Relaxed structures: R-3m NaYS2(0001) on I41/amd TbPO4(100)

6 cells of NaYS2(0001) on 2 of TbPO4(100), with [1-100] along [010]; the film is strained by +1.7% and +0.4% in the plane and −0.8% along its normal. The learned potential PET-MAD placed the film on the substrate, for up to three pairs of terminations. DFT then relaxed up to 6 Å on each side of the interface, with the rest of the substrate held and the rest of the film rigid, and the same atoms of each slab alone.

The interface (18 Na, 96 O, 24 P, 36 S, 24 Tb and 18 Y atoms), relaxed in r2SCAN+rVV10:
216
Lattice="0 6.8821 0 -12.0798 0 0 0 0 53.76" pbc="T T F"
O -6.562 0 6.93
O -0.522 0 6.93
O -7.031 3.44 6.93
O -0.991 3.44 6.93
O -8.578 1.188 8.039
O -2.538 1.188 8.039
O -11.053 2.253 8.039
O -5.013 2.253 8.039
P -12.059 3.441 8.049
P -6.02 3.441 8.049
O -11.055 4.63 8.036
O -5.015 4.63 8.036
O -8.577 5.694 8.037
O -2.537 5.694 8.037
P -7.572 0 8.05
P -1.532 0 8.05
Tb -10.669 0 8.168
Tb -4.629 0 8.168
Tb -8.964 3.442 8.17
Tb -2.924 3.442 8.17
O -6.915 3.442 9.337
O -0.875 3.442 9.337
O -6.676 6.881 9.337
O -0.636 6.881 9.337
O -9.593 3.443 10.349
O -3.553 3.443 10.349
O -10.039 6.881 10.35
O -3.999 6.881 10.35
P -9.066 0 11.547
Tb -6.057 0.001 11.549
P -3.026 0 11.547
Tb -0.017 0.001 11.549
O -8.111 1.207 11.55
O -2.071 1.207 11.55
P -10.565 3.442 11.549
Tb -7.534 3.442 11.548
P -4.525 3.442 11.549
Tb -1.494 3.442 11.548
O -11.52 2.235 11.55
O -5.48 2.235 11.55
O -11.521 4.648 11.553
O -5.481 4.648 11.553
O -8.109 5.676 11.552
O -2.07 5.676 11.552
O -10.015 0 12.756
O -3.975 0 12.756
O -9.614 3.441 12.756
O -3.574 3.441 12.756
O -6.594 0 13.788
O -0.555 0 13.788
O -6.995 3.441 13.788
O -0.955 3.441 13.788
Tb -10.57 0 14.993
P -7.55 0 14.993
Tb -4.53 0 14.993
P -1.51 0 14.993
O -8.505 1.205 14.993
O -2.465 1.205 14.993
O -11.124 2.236 14.993
O -5.085 2.236 14.993
Tb -9.06 3.441 14.993
P -6.04 3.441 14.993
Tb -3.02 3.441 14.993
P 0 3.441 14.993
O -11.124 4.646 14.993
O -5.085 4.646 14.993
O -8.505 5.677 14.993
O -2.465 5.677 14.993
O -6.594 0 16.197
O -0.555 0 16.197
O -6.995 3.441 16.197
O -0.955 3.441 16.197
O -10.015 0 17.229
O -3.975 0 17.229
O -9.614 3.441 17.229
O -3.574 3.441 17.229
P -9.06 0 18.434
Tb -6.04 0 18.434
P -3.02 0 18.434
Tb 0 0 18.434
O -8.104 1.205 18.434
O -2.064 1.205 18.434
O -11.525 2.236 18.434
O -5.485 2.236 18.434
P -10.57 3.441 18.434
Tb -7.55 3.441 18.434
P -4.53 3.441 18.434
Tb -1.51 3.441 18.434
O -11.525 4.646 18.434
O -5.485 4.646 18.434
O -8.104 5.677 18.434
O -2.064 5.677 18.434
O -10.015 0 19.639
O -3.975 0 19.639
O -9.614 3.441 19.639
O -3.574 3.441 19.639
O -6.594 0 20.67
O -0.555 0 20.67
O -6.995 3.441 20.67
O -0.955 3.441 20.67
Tb -4.516 0.002 21.868
O -8.501 1.205 21.877
O -2.453 1.208 21.877
O -11.135 2.229 21.875
O -5.096 2.236 21.883
Tb -9.076 3.437 21.889
P -6.054 3.443 21.886
Tb -3.033 3.441 21.862
P -0.008 3.438 21.883
O -11.131 4.645 21.889
O -5.098 4.651 21.884
O -8.499 5.673 21.884
O -2.455 5.673 21.879
Tb -10.56 6.881 21.873
P -7.544 6.881 21.88
P -1.5 6.881 21.884
O -6.577 0.005 23.083
O -7.025 3.441 23.089
O -0.971 3.434 23.091
O -0.533 6.878 23.09
O -9.951 0.02 24.098
O -3.892 0.022 24.068
O -9.713 3.372 24.124
O -3.637 3.448 24.062
P -2.996 0.029 25.343
O -5.559 2.253 25.335
P -4.561 3.444 25.316
Tb -7.612 3.461 25.33
Tb -1.608 3.47 25.29
O -5.539 4.644 25.321
O -8.064 5.69 25.35
Tb -12 6.836 25.313
Tb -5.966 6.87 25.275
P -9.045 0.007 25.365
O -8.028 1.189 25.43
O -1.971 1.2 25.385
P -10.585 3.409 25.418
O -11.566 4.614 25.402
O -2.028 5.699 25.361
O -11.623 2.242 25.525
O -10.034 0.057 26.507
O -4.006 0.089 26.462
O -9.558 3.397 26.526
O -3.586 3.405 26.466
Na -8.899 1.629 27.995
Na -4.353 1.78 28.005
Na -0.392 1.791 28.207
S -6.6 2.872 29.19
S -2.432 2.91 29.436
S -0.483 6.334 29.363
S -8.557 6.333 29.478
S -4.54 6.361 29.47
S -10.591 2.901 29.562
Y -4.538 4.076 30.834
Y -6.547 0.582 30.888
Y -2.522 0.576 30.93
Y -8.535 4.06 30.885
Y -10.55 0.567 30.994
Y -0.495 4.075 30.968
S -0.516 1.733 32.445
S -8.524 1.762 32.422
S -4.541 1.788 32.366
S -6.524 5.156 32.386
S -2.539 5.173 32.41
S -10.554 5.167 32.457
Na -10.568 2.887 34.18
Na -6.541 2.887 34.18
Na -2.515 2.887 34.18
Na -8.555 6.328 34.18
Na -4.528 6.328 34.18
Na -0.501 6.328 34.18
S -10.568 0.597 35.934
S -6.542 0.597 35.934
S -2.515 0.597 35.934
S -8.555 4.038 35.934
S -4.528 4.038 35.934
S -0.502 4.038 35.934
Y -8.554 1.74 37.432
Y -4.528 1.74 37.432
Y -0.501 1.74 37.432
Y -10.568 5.181 37.432
Y -6.541 5.181 37.432
Y -2.515 5.181 37.432
S -10.568 2.882 38.931
S -6.541 2.882 38.931
S -2.515 2.882 38.931
S -8.555 6.323 38.931
S -4.528 6.323 38.931
S -0.501 6.323 38.931
Na -10.568 0.593 40.685
Na -6.541 0.593 40.685
Na -2.515 0.593 40.685
Na -8.555 4.034 40.685
Na -4.528 4.034 40.685
Na -0.501 4.034 40.685
S -8.556 1.713 42.457
S -4.53 1.713 42.457
S -0.503 1.713 42.457
S -10.569 5.208 42.456
S -6.543 5.208 42.456
S -2.516 5.208 42.456
Y -10.571 2.901 43.913
Y -6.544 2.901 43.913
Y -2.518 2.901 43.913
Y -8.557 6.294 43.983
Y -4.531 6.294 43.983
Y -0.504 6.294 43.983
S -8.556 4.005 45.416
S -4.529 4.005 45.416
S -0.503 4.005 45.416
S -10.569 0.605 45.478
S -6.542 0.605 45.478
S -2.516 0.605 45.478
Na -8.556 1.75 46.814
Na -4.53 1.75 46.814
Na -0.503 1.75 46.814

The strained slab of R-3m NaYS2(0001) alone (18 Na, 36 S and 18 Y atoms), relaxed in r2SCAN+rVV10:
72
Lattice="0 6.8821 0 -12.0798 0 0 0 0 32" pbc="T T F"
Na -8.571 1.722 6.621
Na -4.544 1.722 6.621
Na -0.517 1.722 6.621
S -10.584 2.874 7.952
S -6.558 2.873 7.952
S -2.531 2.873 7.952
S -8.57 6.349 8.021
S -4.543 6.349 8.022
S -0.516 6.35 8.022
Y -8.569 4.058 9.45
Y -4.542 4.058 9.449
Y -0.516 4.059 9.45
Y -10.583 0.57 9.521
Y -6.557 0.569 9.52
Y -2.53 0.569 9.52
S -8.571 1.762 10.98
S -4.545 1.761 10.979
S -0.518 1.761 10.979
S -10.585 5.148 10.978
S -6.558 5.148 10.978
S -2.531 5.148 10.978
Na -10.585 2.88 12.745
Na -6.559 2.88 12.745
Na -2.532 2.88 12.745
Na -8.572 6.321 12.745
Na -4.545 6.321 12.745
Na -0.519 6.321 12.745
S -10.585 0.591 14.499
S -6.559 0.591 14.499
S -2.532 0.591 14.499
S -8.572 4.032 14.499
S -4.546 4.032 14.499
S -0.519 4.032 14.499
Y -8.572 1.733 15.998
Y -4.545 1.733 15.998
Y -0.519 1.733 15.998
Y -10.585 5.174 15.998
Y -6.559 5.174 15.998
Y -2.532 5.174 15.998
S -10.585 2.875 17.496
S -6.559 2.875 17.496
S -2.532 2.875 17.496
S -8.572 6.317 17.496
S -4.545 6.317 17.496
S -0.519 6.317 17.496
Na -10.585 0.586 19.251
Na -6.559 0.586 19.251
Na -2.532 0.586 19.251
Na -8.572 4.027 19.251
Na -4.545 4.027 19.251
Na -0.519 4.027 19.251
S -8.574 1.707 21.022
S -4.547 1.707 21.022
S -0.521 1.707 21.022
S -10.587 5.201 21.022
S -6.56 5.201 21.022
S -2.534 5.201 21.022
Y -10.588 2.895 22.478
Y -6.562 2.895 22.478
Y -2.535 2.895 22.478
Y -8.575 6.287 22.548
Y -4.548 6.287 22.548
Y -0.521 6.287 22.548
S -10.586 0.598 24.043
S -6.56 0.598 24.043
S -2.533 0.598 24.043
S -8.573 3.999 23.981
S -4.547 3.999 23.981
S -0.52 3.999 23.981
Na -8.574 1.743 25.379
Na -4.547 1.743 25.379
Na -0.521 1.743 25.379
